Relaxed surfaces of Zr5N4Hg2 (R-3m)

Miller indices refer to the conventional cell with roughly a = 3.2 Å, c = 53.5 Å. A slab's termination, or an adsorbate's site, needn't be the most stable one. Unless it was free, the lattice is the bulk crystal's, which may come from another functional.

A (01-18) slab (8 Hg, 16 N and 20 Zr atoms), relaxed in r2SCAN:
44
Lattice="3.2444 0 0 0 19.3339 0 0 0 25.5905" pbc="T T F"
Zr 0 1.704 7.65
N 1.622 0.285 7.862
Zr 0 18.147 8.462
Hg 1.622 6.81 8.586
N 1.622 16.549 8.679
Hg 1.622 3.905 8.861
Zr 0 15.053 9.109
N 1.622 13.467 9.258
Zr 0 11.931 9.693
N 1.622 10.354 9.874
Zr 1.622 0.912 10.161
Zr 0 8.811 10.156
N 0 18.666 10.573
Hg 0 5.663 11.05
Zr 1.622 17.118 10.99
N 0 15.514 11.186
Zr 1.622 13.927 11.588
N 0 12.291 11.765
Hg 0 2.766 11.855
Zr 1.622 10.697 12.162
N 0 9.107 12.354
Zr 1.622 7.549 12.777
Zr 0 19.141 12.813
N 1.622 17.583 13.237
Zr 0 15.993 13.429
Hg 1.622 4.59 13.736
N 1.622 14.399 13.826
Zr 0 12.763 14.002
N 1.622 11.176 14.405
Hg 1.622 1.693 14.541
Zr 0 9.572 14.6
N 1.622 8.024 15.017
Zr 0 6.444 15.429
Zr 1.622 17.879 15.435
N 0 16.336 15.717
Zr 1.622 14.759 15.898
N 0 13.223 16.333
Zr 1.622 11.637 16.481
Hg 0 3.451 16.73
N 0 10.141 16.911
Hg 0 0.546 17.005
Zr 1.622 8.543 17.129
N 0 7.071 17.728
Zr 1.622 5.652 17.94

A (0001) slab (2 Hg, 4 N and 5 Zr atoms), relaxed in r2SCAN:
11
Lattice="3.2444 0 0 -1.6222 2.8098 0 0 0 30.3481" pbc="T T F"
Hg 0 0 7.54
Zr 0 1.873 9.939
N 0 0 11.208
Zr 1.622 0.937 12.493
N 0 1.873 13.86
Zr 0 0 15.174
N 1.622 0.937 16.488
Zr 0 1.873 17.855
N 0 0 19.14
Zr 1.622 0.937 20.41
Hg 0 0 22.808

A (0 1 -1 11) slab (10 Hg, 20 N and 25 Zr atoms), relaxed in r2SCAN:
55
Lattice="3.2444 0 0 1.6222 20.5864 0 0 0 27.5461" pbc="T T F"
Hg 1.622 19.047 7.701
Zr 1.622 12.671 8.315
N 3.245 11.24 8.393
Zr 1.623 9.714 8.822
N 3.245 8.111 8.872
N 3.245 4.991 9.033
Zr 1.622 6.548 9.128
N 3.244 1.818 9.293
Zr 1.622 3.42 9.342
Zr 1.622 0.295 9.429
Hg 3.244 14.761 9.716
Hg 3.244 17.594 9.889
Zr 3.244 11.619 10.744
N 1.622 9.989 10.974
Zr 3.245 8.394 11.214
N 1.622 6.787 11.287
Zr 3.245 5.15 11.404
N 1.622 3.51 11.519
Zr 3.245 1.885 11.605
N 1.622 0.292 11.671
Zr 1.622 19.275 11.842
Hg 1.621 16.197 12.276
Hg 1.622 13.257 12.67
Zr 1.622 10.213 13.243
N 3.245 8.613 13.459
Zr 1.622 6.985 13.586
N 3.244 5.355 13.685
Zr 1.622 3.713 13.773
N 3.244 2.071 13.861
Zr 1.623 0.44 13.96
N 1.622 19.398 14.087
Zr 3.244 17.799 14.303
Hg 3.244 14.755 14.876
Hg 3.245 11.814 15.27
Zr 3.244 8.737 15.704
Zr 3.244 5.541 15.941
N 1.622 7.134 15.875
N 1.622 3.915 16.027
Zr 3.244 2.275 16.142
N 1.622 0.638 16.26
Zr 1.622 19.618 16.332
N 3.244 18.023 16.572
Zr 1.622 16.393 16.802
Hg 1.622 10.418 17.658
Hg 1.622 13.251 17.83
Zr 1.622 7.131 18.117
Zr 1.622 4.005 18.204
N 3.244 5.608 18.253
Zr 1.622 0.878 18.419
N 3.244 2.435 18.513
Zr 3.244 18.298 18.724
N 1.622 19.901 18.674
Zr 3.244 15.341 19.231
N 1.622 16.772 19.153
Hg 3.245 8.964 19.845
